Relaxed surfaces of ZnHgTe2 (I-42d)

Miller indices refer to the conventional cell with roughly a = 6.4 Å, c = 12.7 Å. A slab's termination, or an adsorbate's site, needn't be the most stable one. Unless it was free, the lattice is the bulk crystal's, which may come from another functional.

A (110) slab (6 Hg, 12 Te and 6 Zn atoms), relaxed in r2SCAN:
24
Lattice="7.7359 0 0 -2.5229 7.3129 0 0 0 25.7169" pbc="T T F"
Te 0.116 2.822 6.91
Te 2.486 6.328 7.154
Hg 7.423 0.225 7.811
Zn 2.306 3.834 7.848
Hg -1.134 3.598 9.299
Te 3.921 2.605 9.439
Zn 1.423 7.25 9.376
Te -1.086 6.42 9.684
Te 2.767 6.452 11.565
Te 0.01 2.612 11.77
Hg 2.667 3.617 11.828
Zn -2.446 7.268 11.817
Zn -1.185 3.611 13.9
Te -1.251 6.268 13.947
Hg 1.405 7.274 13.889
Te 4.028 2.796 14.152
Te 0.176 2.763 16.033
Zn 2.685 3.594 16.341
Te 2.66 6.261 16.278
Hg -2.395 7.254 16.418
Zn 3.567 0.177 17.869
Hg 6.162 3.882 17.906
Te 3.748 2.672 18.562
Te -1.145 6.478 18.807

A (102) slab (10 Hg, 20 Te and 10 Zn atoms), relaxed in r2SCAN:
40
Lattice="6.3504 0 0 0 17.8894 0 0 0 23.4344" pbc="T T F"
Te 1.616 4.681 6.931
Te 1.724 8.966 7.038
Te 1.405 0.006 7.061
Te 1.499 13.244 7.182
Hg 2.798 2.307 7.747
Zn 2.843 6.773 7.828
Hg 2.8 15.619 7.802
Zn 2.841 11.148 7.872
Zn 0.141 0 9.368
Hg 0.199 4.482 9.358
Hg 0.176 8.94 9.385
Zn 0.119 13.395 9.415
Te 4.871 11.265 9.454
Te 5.044 15.646 9.454
Te 4.911 2.145 9.555
Te 4.75 6.709 9.56
Te 1.66 0.121 11.579
Zn 3.299 2.225 11.66
Te 1.843 4.454 11.717
Te 1.495 13.399 11.717
Hg 3.244 15.651 11.655
Zn 3.299 6.684 11.774
Hg 3.244 11.147 11.779
Te 1.66 8.787 11.856
Te 4.75 2.199 13.874
Te 4.911 6.764 13.879
Te 5.044 11.152 13.98
Zn 0.119 13.403 14.02
Te 4.871 15.533 13.98
Hg 0.176 17.858 14.049
Hg 0.199 4.427 14.076
Zn 0.141 8.908 14.066
Zn 2.843 2.136 15.607
Hg 2.8 11.179 15.633
Zn 2.841 15.65 15.563
Hg 2.798 6.601 15.688
Te 1.499 13.554 16.253
Te 1.405 8.902 16.373
Te 1.724 17.832 16.396
Te 1.616 4.227 16.503

A (100) slab (8 Hg, 16 Te and 8 Zn atoms), relaxed in r2SCAN:
32
Lattice="6.3504 0 0 0 12.5985 0 0 0 26.9607" pbc="T T F"
Hg 3.226 9.393 8.45
Te 1.444 1.418 8.471
Zn 3.111 3.212 8.53
Te 4.794 4.991 8.643
Te 5.146 11.178 8.623
Te 1.322 7.617 8.809
Hg 0.004 3.169 10.264
Zn 3.146 6.308 10.313
Zn 6.343 9.436 10.297
Hg 3.216 12.594 10.261
Te 4.707 7.915 11.754
Te 1.775 4.691 11.909
Te 1.457 11.009 11.877
Te 4.767 1.6 12.039
Zn 0.021 0.009 13.429
Hg 6.322 6.284 13.406
Zn 3.196 3.14 13.532
Hg 3.147 9.464 13.555
Te 1.592 1.55 14.922
Te 4.633 4.739 15.084
Te 4.95 11.057 15.052
Te 1.532 7.833 15.207
Zn 6.321 9.44 16.647
Hg 0.04 3.155 16.699
Zn 3.168 6.312 16.664
Hg 3.179 12.579 16.696
Te 4.497 8.131 18.151
Te 1.971 4.57 18.337
Te 1.619 10.758 18.317
Zn 6.286 12.536 18.431
Te 4.619 1.732 18.49
Hg 0.051 6.355 18.511

A (101) slab (12 Hg, 24 Te and 12 Zn atoms), relaxed in r2SCAN with the first 22 atoms held:
48
Lattice="7.7359 0 0 -2.5229 11.5816 0 0 0 31.2721" pbc="T T F"
Hg 5.129 4.655 12.092
Hg 0 10.446 12.092
Te 1.308 1.331 12.801
Te 3.914 7.122 12.801
Hg 6.391 0.605 13.51
Hg 1.261 6.396 13.51
Te 5.042 2.954 14.364
Te -0.088 8.745 14.364
Zn 2.523 2.346 14.927
Zn 5.129 8.137 14.927
Te 1.174 4.516 15.636
Te 3.78 10.307 15.636
Zn 6.391 4.087 16.345
Zn 1.261 9.878 16.345
Te 2.569 0.585 16.908
Te 5.176 6.375 16.908
Hg 7.652 0.038 17.763
Hg 2.523 5.828 17.763
Te 6.437 2.505 18.471
Te 1.308 8.295 18.471
Hg 3.784 1.779 19.18
Hg -1.345 7.569 19.18
Te 1.784 11.232 6.999
Hg 1.96 0.448 7.893
Te -0.065 2.106 8.497
Te 2.529 7.881 8.484
Zn 5.453 0.774 8.992
Hg 3.319 5.406 9.011
Zn 0.323 7.432 9.806
Te -1.374 9.342 9.833
Te 3.901 3.024 10.05
Zn 1.255 2.839 10.641
Zn 3.935 8.727 10.665
Te 0.072 5.232 11.204
Te 2.688 10.992 11.268
Te 2.378 4.1 20.02
Te 5.076 9.991 20.061
Zn 2.593 9.224 20.607
Zn -0.178 3.538 20.655
Te 0.978 11.349 21.204
Te 6.333 5.768 21.402
Zn 3.744 5.758 21.45
Zn -1.571 11.087 22.321
Hg 5.536 0.947 22.404
Te 0.153 2.029 22.839
Te 2.737 7.714 22.756
Hg 0.031 7.91 23.117
Te -1.653 9.568 24.345
